Relaxed structures: Zn0.375Cd0.625S/Ge on GaAs(110)

Each layer is strained to the substrate's lattice, and an alloy is one quasirandom cell.

A superlattice of the two layers (Cd20Ge64S32Zn12), relaxed in r2SCAN:
128
Lattice="7.9917 0 0 0 11.302 0 0 0 32.0835" pbc="T T T"
S 5.997 4.251 0.858
Zn 3.96 5.554 0.904
S 1.892 9.777 0.93
Zn 0.022 11.253 0.911
Cd 3.997 11.271 0.932
S 1.999 4.13 1.039
Zn 0.039 5.56 0.959
S 6.119 9.784 0.981
S 0.122 1.22 2.888
Cd 6.04 2.661 2.853
S 4.004 6.687 2.937
Cd 1.961 8.143 2.885
S 3.884 1.369 3.049
Zn 1.961 2.664 2.97
Cd 6.052 8.15 2.958
S 0.015 6.561 3.087
S 1.996 9.586 4.944
S 1.859 3.852 5.029
S 6.1 4.037 4.96
S 6.001 9.663 4.983
Cd 3.96 11.144 5.046
Cd 0.041 11.168 5.024
Zn 0.032 5.305 5.068
Cd 3.928 5.314 5.057
Cd 6.033 2.627 7.029
S 0.015 6.568 7.04
Cd 1.956 8.171 7.012
Cd 6.048 8.177 7.031
S 3.877 1.331 7.066
Zn 1.963 2.648 7.073
S 0.121 1.209 7.157
S 3.993 6.709 7.158
S 1.998 3.997 9.019
S 5.987 4.176 9.002
Zn 0.034 5.322 9.033
Zn 3.956 5.34 9.034
S 1.877 9.713 8.998
S 6.123 9.78 9.001
Zn 0.039 11.128 9.032
Cd 3.97 11.117 9.086
S 0.125 1.21 10.908
S 3.994 6.68 10.928
Cd 6.051 8.148 10.946
Cd 6.038 2.629 10.97
Zn 1.962 2.657 10.97
S 0.016 6.545 11.041
Cd 1.955 8.143 10.955
S 3.877 1.343 11.091
S 1.868 3.851 13.013
S 6.098 4.032 13.043
Zn 0.03 5.297 13.043
S 1.995 9.576 13.001
S 5.996 9.666 12.955
Cd 0.04 11.138 13.04
Cd 3.934 5.319 13.067
Cd 3.956 11.121 13.105
S 0.005 6.708 14.99
Zn 1.967 2.775 15.136
S 3.999 6.826 15.14
S 0.107 1.285 15.168
S 3.872 1.32 15.173
Cd 6.003 2.779 15.231
Cd 1.951 8.376 15.223
Cd 6.047 8.392 15.154
Ge 1.997 4.302 17.015
Ge 0.02 5.731 17.146
Ge 1.986 10.042 17.144
Ge 5.994 10.075 17.077
Ge 0.01 0.148 17.216
Ge 3.972 0.145 17.199
Ge 5.983 4.399 17.169
Ge 3.964 5.741 17.2
Ge 0.002 7.325 19.05
Ge 3.99 1.674 19.118
Ge 7.989 1.683 19.127
Ge 1.996 3.083 19.13
Ge 3.981 7.325 19.09
Ge 5.987 8.737 19.117
Ge 5.989 3.08 19.192
Ge 1.992 8.737 19.18
Ge 3.995 0.232 21.102
Ge 7.983 0.234 21.108
Ge 1.995 4.494 21.123
Ge 3.995 5.903 21.097
Ge 7.985 5.901 21.069
Ge 5.99 10.114 21.137
Ge 5.99 4.491 21.166
Ge 1.992 10.133 21.169
Ge 3.995 1.665 23.088
Ge 7.987 1.661 23.101
Ge 1.994 3.076 23.121
Ge 5.993 3.076 23.147
Ge 3.992 7.309 23.106
Ge 7.991 7.304 23.089
Ge 5.993 8.716 23.139
Ge 1.993 8.718 23.15
Ge 0.001 0.248 25.099
Ge 3.994 0.247 25.078
Ge 1.998 4.477 25.134
Ge 5.993 4.486 25.135
Ge 0.002 5.895 25.096
Ge 3.993 5.894 25.103
Ge 1.998 10.139 25.133
Ge 5.993 10.139 25.13
Ge 3.999 1.641 27.077
Ge 0 1.652 27.097
Ge 2.004 3.058 27.141
Ge 5.992 3.06 27.118
Ge 0.005 7.319 27.088
Ge 3.995 7.307 27.098
Ge 2.003 8.726 27.128
Ge 5.993 8.722 27.132
Ge 4.002 0.25 29.079
Ge 0 0.255 29.099
Ge 1.996 4.504 29.134
Ge 6.004 4.509 29.087
Ge 0.004 5.915 29.083
Ge 4 5.917 29.105
Ge 1.998 10.143 29.127
Ge 6.001 10.127 29.147
Ge 6.023 2.975 30.984
Ge 1.983 8.569 31.015
Ge 4.01 1.615 31.087
Ge 1.98 2.959 31.054
Ge 6.018 8.559 31.06
Ge 7.988 1.528 31.177
Ge 0.016 7.133 31.196
Ge 3.988 7.175 31.2
